Relaxed structures: Fm-3m SrF2(111) on F-43m BN(110)

5 cells of SrF2(111) on 8 of BN(110), with [1-21] along [001]; the film is strained by +2.1% and +0.1% in the plane and −0.9% along its normal. The learned potential PET-MAD placed the film on the substrate, for up to three pairs of terminations. DFT then relaxed up to 6 Å on each side of the interface, with the rest of the substrate held and the rest of the film rigid, and the same atoms of each slab alone.

The interface (88 B, 60 F, 88 N and 30 Sr atoms), relaxed in r2SCAN+rVV10:
266
Lattice="0 7.2211 0 -10.2122 -3.6106 0 0 0 46.08" pbc="T T F"
N -8.936 -0.846 6.784
N -6.383 -0.846 6.784
N -3.83 -0.846 6.784
N -8.936 2.765 6.784
N -6.383 2.765 6.784
N -3.83 2.765 6.784
N -1.277 2.765 6.784
N -1.277 6.375 6.784
B -7.66 -0.19 7.003
B -5.107 -0.19 7.003
B -2.554 -0.19 7.003
B -7.66 3.421 7.003
B -5.107 3.421 7.003
B -2.554 3.421 7.003
B -0.001 3.421 7.003
B -0.001 7.031 7.003
N -7.66 -2.687 8.025
B -8.936 -1.809 8.007
B -6.383 -1.809 8.007
N -7.66 0.923 8.025
N -5.106 0.923 8.025
N -2.553 0.923 8.025
N 0 0.923 8.025
B -8.936 1.801 8.007
B -6.383 1.801 8.007
B -3.83 1.801 8.007
B -1.277 1.801 8.007
N -5.106 4.534 8.025
N -2.553 4.534 8.025
N 0 4.534 8.025
B -3.83 5.412 8.007
B -1.277 5.412 8.007
N -8.936 -0.904 9.332
N -6.383 -0.904 9.332
N -3.83 -0.904 9.332
B -7.659 -0.004 9.348
B -5.106 -0.004 9.348
B -2.553 -0.004 9.348
N -8.936 2.706 9.332
N -6.383 2.706 9.332
N -3.83 2.706 9.332
N -1.277 2.706 9.332
B -7.659 3.607 9.348
B -5.106 3.607 9.348
B -2.553 3.607 9.348
B 0 3.607 9.348
N -1.277 6.317 9.332
B 0 7.217 9.348
N -7.659 -2.708 10.6
B -8.936 -1.805 10.6
B -6.383 -1.805 10.6
N -7.659 0.903 10.6
N -5.106 0.903 10.6
N -2.553 0.903 10.6
N 0 0.903 10.6
B -8.936 1.805 10.6
B -6.383 1.805 10.6
B -3.83 1.805 10.6
B -1.276 1.805 10.6
N -5.106 4.513 10.6
N -2.553 4.513 10.6
N 0 4.513 10.6
B -3.83 5.416 10.6
B -1.276 5.416 10.6
N -8.936 -0.903 11.877
N -6.383 -0.903 11.877
N -3.83 -0.903 11.877
B -7.659 0 11.877
B -5.106 0 11.877
B -2.553 0 11.877
B 0 0 11.877
N -8.936 2.708 11.877
N -6.383 2.708 11.877
N -3.83 2.708 11.877
N -1.276 2.708 11.877
B -7.659 3.611 11.877
B -5.106 3.611 11.877
B -2.553 3.611 11.877
B 0 3.611 11.877
N -1.276 6.319 11.877
N -7.659 -2.708 13.153
B -8.936 -1.805 13.153
B -6.383 -1.805 13.153
N -7.659 0.903 13.153
N -5.106 0.903 13.153
N -2.553 0.903 13.153
N 0 0.903 13.153
B -8.936 1.805 13.153
B -6.383 1.805 13.153
B -3.83 1.805 13.153
B -1.276 1.805 13.153
N -5.106 4.513 13.153
N -2.553 4.513 13.153
N 0 4.513 13.153
B -3.83 5.416 13.153
B -1.276 5.416 13.153
N -8.936 -0.903 14.43
N -6.383 -0.903 14.43
N -3.83 -0.903 14.43
B -7.659 0 14.43
B -5.106 0 14.43
B -2.553 0 14.43
B 0 0 14.43
N -8.936 2.708 14.43
N -6.383 2.708 14.43
N -3.83 2.708 14.43
N -1.276 2.708 14.43
B -7.659 3.611 14.43
B -5.106 3.611 14.43
B -2.553 3.611 14.43
B 0 3.611 14.43
N -1.276 6.319 14.43
N -7.659 -2.708 15.706
B -8.936 -1.805 15.706
B -6.383 -1.805 15.706
N -7.659 0.903 15.706
N -5.106 0.903 15.706
N -2.553 0.903 15.706
N 0 0.903 15.706
B -8.936 1.805 15.706
B -6.383 1.805 15.706
B -3.83 1.805 15.706
B -1.276 1.805 15.706
N -5.106 4.513 15.706
N -2.553 4.513 15.706
N 0 4.513 15.706
B -3.83 5.416 15.706
B -1.276 5.416 15.706
N -8.938 -0.907 16.983
N -6.381 -0.903 16.974
N -3.826 -0.908 16.977
B -7.658 -0.003 16.987
B -5.102 -0.012 16.96
B -2.554 -0.003 16.986
N -8.934 2.704 16.97
N -6.378 2.706 16.98
N -3.828 2.702 16.981
N -1.278 2.704 16.97
B -7.655 3.6 16.959
B -5.101 3.611 16.987
B -2.555 3.602 16.96
B 0 3.599 16.96
N -1.276 6.31 16.985
B -0.002 7.208 16.959
N -7.663 -2.695 18.287
B -8.936 -1.804 18.313
B -6.38 -1.812 18.288
N -7.658 0.915 18.276
N -5.106 0.915 18.294
N -2.555 0.912 18.276
N -0.003 0.912 18.279
B -8.928 1.783 18.279
B -6.387 1.802 18.303
B -3.824 1.801 18.305
B -1.286 1.781 18.278
N -5.107 4.529 18.268
N -2.549 4.527 18.288
N -0.001 4.526 18.277
B -3.833 5.408 18.292
B -1.278 5.421 18.319
B -10.209 -0.188 19.293
B -5.107 -0.228 19.285
B -7.656 3.408 19.288
B -2.557 3.408 19.289
B -0.005 7.032 19.298
N -8.949 -0.854 19.54
N -6.38 -0.882 19.512
N -3.835 -0.881 19.514
B -7.65 -0.055 19.51
B -2.564 -0.056 19.511
N -8.938 2.745 19.511
N -1.274 2.744 19.51
N -6.385 2.757 19.532
N -3.828 2.758 19.532
B -5.107 3.577 19.495
N -1.265 6.369 19.548
F -7.548 0.663 20.839
F -2.662 0.661 20.841
F -5.105 4.285 20.864
F -9.207 -2.89 21.743
F -0.995 4.331 21.741
Sr -5.102 1.891 21.891
Sr -7.192 -1.716 21.983
Sr -3.013 5.505 21.982
Sr -9.276 2.004 22.093
Sr -0.928 2.003 22.091
F -5.102 -0.445 22.663
F -7.008 3.072 22.774
F -3.196 3.072 22.773
F -9.014 -0.375 22.918
F -1.191 -0.375 22.917
F -5.101 1.874 24.438
F -7.088 -1.713 24.464
F -9.188 1.976 24.544
F -1.016 1.976 24.543
F -3.116 5.508 24.464
Sr -9.172 -0.467 25.323
Sr -5.102 -0.474 25.286
Sr -7.129 3.132 25.291
Sr -3.074 3.132 25.291
Sr -1.032 6.755 25.323
F -9.187 -2.873 26.113
F -7.144 0.738 26.113
F -3.059 0.738 26.113
F -5.102 4.348 26.113
F -1.017 4.348 26.113
F -9.187 -0.479 27.787
F -5.102 -0.479 27.787
F -7.144 3.131 27.787
F -3.059 3.131 27.787
F -1.017 6.742 27.787
Sr -9.187 -2.88 28.602
Sr -7.144 0.731 28.602
Sr -3.059 0.731 28.602
Sr -5.102 4.342 28.602
Sr -1.017 4.342 28.602
F -7.144 -1.669 29.417
F -9.187 1.941 29.417
F -5.102 1.941 29.417
F -1.017 1.941 29.417
F -3.059 5.552 29.417
F -9.187 -2.886 31.091
F -7.144 0.724 31.091
F -3.059 0.724 31.091
F -5.102 4.335 31.091
F -1.017 4.335 31.091
Sr -7.144 -1.676 31.906
Sr -9.187 1.935 31.906
Sr -5.102 1.935 31.906
Sr -1.017 1.935 31.906
Sr -3.059 5.545 31.906
F -9.187 -0.466 32.721
F -5.102 -0.466 32.721
F -7.144 3.145 32.721
F -3.059 3.145 32.721
F -1.017 6.755 32.721
F -7.144 -1.683 34.394
F -9.187 1.928 34.394
F -5.102 1.928 34.394
F -1.017 1.928 34.394
F -3.059 5.538 34.394
Sr -9.19 -0.473 35.212
Sr -5.105 -0.473 35.212
Sr -7.147 3.137 35.212
Sr -3.062 3.137 35.212
Sr -1.02 6.748 35.212
F -9.185 -2.874 36.033
F -7.143 0.736 36.033
F -3.058 0.736 36.033
F -5.101 4.347 36.033
F -1.016 4.347 36.033
F -9.183 -0.487 37.679
F -5.098 -0.487 37.679
F -7.141 3.124 37.679
F -3.056 3.124 37.679
F -1.014 6.734 37.679
Sr -9.186 -2.886 38.497
Sr -7.143 0.725 38.497
Sr -3.058 0.725 38.497
Sr -5.101 4.335 38.497
Sr -1.016 4.335 38.497
F -7.141 -1.686 39.288
F -9.183 1.924 39.288
F -5.098 1.924 39.288
F -1.013 1.924 39.288
F -3.056 5.535 39.288

The strained slab of Fm-3m SrF2(111) alone (60 F and 30 Sr atoms), relaxed in r2SCAN+rVV10:
90
Lattice="0 7.2211 0 -10.2122 -3.6106 0 0 0 32" pbc="T T F"
F -9.183 -2.856 6.968
F -7.142 0.756 6.964
F -3.055 0.753 6.963
F -5.096 4.366 6.963
F -1.013 4.366 6.969
Sr -7.142 -1.654 7.758
Sr -9.184 1.955 7.759
Sr -5.101 1.955 7.756
Sr -1.015 1.955 7.759
Sr -3.058 5.568 7.756
F -9.181 -0.444 8.579
F -5.099 -0.447 8.575
F -7.138 3.166 8.579
F -3.057 3.16 8.578
F -1.013 6.778 8.577
F -7.14 -1.667 10.222
F -9.182 1.944 10.222
F -5.099 1.942 10.224
F -1.013 1.943 10.222
F -3.056 5.553 10.22
Sr -9.184 -0.458 11.044
Sr -5.099 -0.459 11.044
Sr -7.141 3.151 11.045
Sr -3.057 3.151 11.044
Sr -1.015 6.763 11.044
F -9.184 -2.86 11.862
F -7.141 0.751 11.862
F -3.056 0.751 11.862
F -5.099 4.361 11.862
F -1.014 4.361 11.862
F -9.184 -0.466 13.536
F -5.099 -0.466 13.536
F -7.141 3.144 13.536
F -3.057 3.144 13.536
F -1.014 6.755 13.536
Sr -9.184 -2.867 14.351
Sr -7.141 0.744 14.351
Sr -3.057 0.744 14.351
Sr -5.099 4.354 14.351
Sr -1.014 4.354 14.351
F -7.141 -1.656 15.165
F -9.184 1.954 15.165
F -5.099 1.954 15.165
F -1.014 1.954 15.165
F -3.056 5.565 15.165
F -9.184 -2.873 16.839
F -7.141 0.737 16.839
F -3.057 0.737 16.839
F -5.099 4.348 16.839
F -1.014 4.348 16.839
Sr -7.141 -1.663 17.654
Sr -9.184 1.947 17.654
Sr -5.099 1.947 17.654
Sr -1.014 1.947 17.654
Sr -3.057 5.558 17.654
F -9.184 -0.453 18.469
F -5.099 -0.453 18.469
F -7.141 3.158 18.469
F -3.056 3.158 18.469
F -1.014 6.768 18.469
F -7.141 -1.67 20.143
F -9.184 1.941 20.143
F -5.099 1.941 20.143
F -1.014 1.941 20.143
F -3.057 5.551 20.143
Sr -9.187 -0.46 20.961
Sr -5.102 -0.46 20.961
Sr -7.144 3.15 20.961
Sr -3.059 3.15 20.961
Sr -1.017 6.761 20.961
F -9.183 -2.862 21.782
F -7.14 0.749 21.782
F -3.055 0.749 21.782
F -5.098 4.36 21.782
F -1.013 4.36 21.782
F -9.181 -0.474 23.427
F -5.096 -0.474 23.427
F -7.138 3.137 23.427
F -3.053 3.137 23.427
F -1.011 6.747 23.427
Sr -9.183 -2.873 24.246
Sr -7.141 0.737 24.246
Sr -3.056 0.737 24.246
Sr -5.098 4.348 24.246
Sr -1.013 4.348 24.246
F -7.138 -1.673 25.037
F -9.18 1.937 25.037
F -5.095 1.937 25.037
F -1.01 1.937 25.037
F -3.053 5.548 25.037
